Relaxed crystal structures

Au2ZrIn (Fm-3m), relaxed in PBE:
{"group": "Fm-3m", "cell": {"a": 6.82}, "sites": [["Au", "8c", 0.25, 0.25, 0.25], ["Zr", "4a", 0, 0, 0], ["In", "4b", 0.5, 0.5, 0.5]]}

Pd2ZrSn (Fm-3m), relaxed in PBE:
{"group": "Fm-3m", "cell": {"a": 6.637}, "sites": [["Pd", "8c", 0.25, 0.25, 0.25], ["Zr", "4a", 0, 0, 0], ["Sn", "4b", 0.5, 0.5, 0.5]]}

YPd2Sn (Fm-3m), relaxed in PBE:
{"group": "Fm-3m", "cell": {"a": 6.8}, "sites": [["Pd", "8c", 0.25, 0.25, 0.25], ["Y", "4a", 0, 0, 0], ["Sn", "4b", 0.5, 0.5, 0.5]]}

ZrCu2Zn (Fm-3m), relaxed in PBE:
{"group": "Fm-3m", "cell": {"a": 6.22}, "sites": [["Cu", "8c", 0.25, 0.25, 0.25], ["Zr", "4a", 0, 0, 0], ["Zn", "4b", 0.5, 0.5, 0.5]]}

YZrPd2 (Fm-3m), relaxed in PBE:
{"group": "Fm-3m", "cell": {"a": 6.864}, "sites": [["Pd", "8c", 0.25, 0.25, 0.25], ["Zr", "4a", 0, 0, 0], ["Y", "4b", 0.5, 0.5, 0.5]]}

ZrNb3 (Fm-3m), relaxed in PBE:
{"group": "Fm-3m", "cell": {"a": 6.738}, "sites": [["Nb", "8c", 0.25, 0.25, 0.25], ["Zr", "4a", 0, 0, 0], ["Nb", "4b", 0.5, 0.5, 0.5]]}

MgZrAu2 (Fm-3m), relaxed in PBE:
{"group": "Fm-3m", "cell": {"a": 6.734}, "sites": [["Au", "8c", 0.25, 0.25, 0.25], ["Zr", "4a", 0, 0, 0], ["Mg", "4b", 0.5, 0.5, 0.5]]}

Ni2ZrIn (Fm-3m), relaxed in PBE:
{"group": "Fm-3m", "cell": {"a": 6.322}, "sites": [["Ni", "8c", 0.25, 0.25, 0.25], ["Zr", "4a", 0, 0, 0], ["In", "4b", 0.5, 0.5, 0.5]]}

YZrAu2 (Fm-3m), relaxed in PBE:
{"group": "Fm-3m", "cell": {"a": 7.031}, "sites": [["Au", "8c", 0.25, 0.25, 0.25], ["Zr", "4a", 0, 0, 0], ["Y", "4b", 0.5, 0.5, 0.5]]}

Zr2RuPd (Fm-3m), relaxed in PBE:
{"group": "Fm-3m", "cell": {"a": 6.623}, "sites": [["Zr", "8c", 0.25, 0.25, 0.25], ["Ru", "4a", 0, 0, 0], ["Pd", "4b", 0.5, 0.5, 0.5]]}

Pt2ZrIn (Fm-3m), relaxed in PBE:
{"group": "Fm-3m", "cell": {"a": 6.658}, "sites": [["Pt", "8c", 0.25, 0.25, 0.25], ["Zr", "4a", 0, 0, 0], ["In", "4b", 0.5, 0.5, 0.5]]}

ZrPt2Zn (Fm-3m), relaxed in PBE:
{"group": "Fm-3m", "cell": {"a": 6.468}, "sites": [["Pt", "8c", 0.25, 0.25, 0.25], ["Zr", "4a", 0, 0, 0], ["Zn", "4b", 0.5, 0.5, 0.5]]}

ZrPd2Zn (Fm-3m), relaxed in PBE:
{"group": "Fm-3m", "cell": {"a": 6.439}, "sites": [["Pd", "8c", 0.25, 0.25, 0.25], ["Zr", "4a", 0, 0, 0], ["Zn", "4b", 0.5, 0.5, 0.5]]}
